Relaxed structures: Pm-3m HoRh(110) on Fm-3m Ir2P(110)

4 cells of HoRh(110) on 3 of Ir2P(110), with [001] along [1-1-2]; the film is strained by +0.4% and +0.4% in the plane and −0.3% along its normal. The learned potential PET-MAD placed the film on the substrate, for up to three pairs of terminations. DFT then relaxed up to 6 Å on each side of the interface, with the rest of the substrate held and the rest of the film rigid, and the same atoms of each slab alone.

The interface (20 Ho, 36 Ir, 18 P and 20 Rh atoms), relaxed in r2SCAN+rVV10:
94
Lattice="3.911 5.531 0 -7.822 5.531 0 0 0 35.84" pbc="T T F"
Ir 0.003 1.362 7.078
P -1.952 2.77 7.061
P 1.959 2.77 7.061
Ir -3.907 4.173 7.08
Ir 0.004 4.173 7.08
Ir -3.908 6.893 7.078
Ir 0.003 6.893 7.078
P -1.952 8.301 7.061
Ir -3.907 9.704 7.08
Ir -1.952 1.385 8.998
Ir -5.864 4.148 9
Ir -1.953 4.148 9
Ir 1.958 4.148 9
P -7.818 5.533 8.964
P -3.907 5.533 8.964
P 0.004 5.533 8.964
Ir -5.863 6.915 8.998
Ir -1.952 6.915 8.998
Ir 0.002 1.382 10.933
P -1.953 2.767 10.949
P 1.958 2.767 10.949
Ir -3.909 4.149 10.933
Ir 0.002 4.149 10.933
Ir -3.909 6.913 10.933
Ir 0.002 6.913 10.933
P -1.953 8.298 10.949
Ir -3.909 9.68 10.933
P -7.82 5.531 12.841
Ir -1.978 4.149 12.926
Ir 1.948 4.145 12.89
Ir -5.826 4.154 12.888
P -3.899 5.535 12.91
P -0.008 5.528 12.91
Ir -5.856 6.918 12.889
Ir -1.929 6.914 12.925
Ir 1.919 6.909 12.887
Ir -0.023 1.43 14.761
Ir -3.885 9.632 14.76
P -1.976 2.761 14.858
Ir -0.009 4.165 14.87
Ir -3.899 6.898 14.869
P -5.865 8.296 14.851
P -1.933 8.301 14.859
Ir -3.943 4.158 14.953
Ir 0.036 6.905 14.952
P -7.821 5.53 16.494
Ir 2.002 4.218 16.753
Ir -5.909 6.839 16.752
Ir -1.936 4.105 16.872
P -3.921 5.482 16.896
P 0.012 5.577 16.894
Ir -1.972 6.951 16.871
Ir -1.802 1.422 16.98
Ir -2.108 9.636 16.979
Ho 0 8.294 18.659
Ho 1.954 2.763 19.108
Rh -0.883 2.852 19.145
Rh 0.888 5.398 19.076
Rh -4.799 5.658 19.077
Rh -3.031 8.205 19.142
Ho -3.912 11.059 19.141
Ho -1.956 5.529 19.269
Ho -1.996 1.444 21.366
Ho -1.916 9.611 21.365
Rh -2.964 4.13 21.489
Ho 0.023 4.138 21.526
Rh 2.938 4.171 21.495
Rh -6.85 6.883 21.495
Ho -3.936 6.917 21.526
Rh -0.947 6.925 21.49
Rh -0.978 2.761 23.826
Rh -4.889 5.527 23.826
Ho -1.956 5.527 23.826
Rh 0.978 5.527 23.826
Ho -5.867 8.293 23.826
Rh -2.933 8.293 23.826
Ho 0 8.293 23.826
Ho -3.911 11.058 23.826
Ho -1.953 1.381 26.234
Ho -5.864 4.146 26.234
Ho 0.002 4.146 26.234
Ho -3.909 6.912 26.234
Rh -2.932 4.143 26.318
Rh -6.843 6.909 26.318
Rh -0.976 6.909 26.318
Rh -4.887 9.674 26.318
Rh -0.973 2.76 28.45
Rh -4.884 5.525 28.45
Rh 0.983 5.525 28.45
Rh -2.928 8.291 28.45
Ho 0 0 28.715
Ho -3.911 2.765 28.715
Ho 1.956 2.765 28.715
Ho -1.955 5.531 28.715

The strained slab of Pm-3m HoRh(110) alone (20 Ho and 20 Rh atoms), relaxed in r2SCAN+rVV10:
40
Lattice="3.911 5.531 0 -7.822 5.531 0 0 0 23.04" pbc="T T F"
Ho -1.957 5.526 6.72
Ho -5.866 8.29 6.719
Ho 0.001 8.29 6.719
Ho -3.913 11.057 6.719
Rh -0.975 2.757 6.98
Rh -4.887 5.522 6.98
Rh 0.98 5.522 6.98
Rh -2.931 8.288 6.98
Rh -2.934 4.141 9.102
Ho -0.001 4.142 9.147
Rh -6.845 6.907 9.102
Ho -3.912 6.907 9.147
Rh -0.978 6.907 9.102
Ho 1.955 6.907 9.148
Rh -4.889 9.672 9.102
Ho -1.956 9.673 9.147
Rh -0.979 2.759 11.518
Rh -4.89 5.524 11.518
Ho -1.956 5.524 11.518
Rh 0.977 5.524 11.518
Ho -5.867 8.29 11.518
Rh -2.934 8.29 11.518
Ho -0.001 8.29 11.518
Ho -3.912 11.055 11.518
Ho 0.001 4.144 13.926
Ho -3.91 6.909 13.926
Ho 1.957 6.909 13.926
Ho -1.954 9.675 13.926
Rh -2.933 4.141 14.01
Rh -6.844 6.906 14.01
Rh -0.977 6.906 14.01
Rh -4.888 9.672 14.01
Rh -0.974 2.757 16.142
Rh -4.885 5.522 16.142
Rh 0.982 5.522 16.142
Rh -2.929 8.288 16.142
Ho -1.956 5.528 16.406
Ho -5.867 8.294 16.406
Ho 0 8.294 16.406
Ho -3.911 11.059 16.406
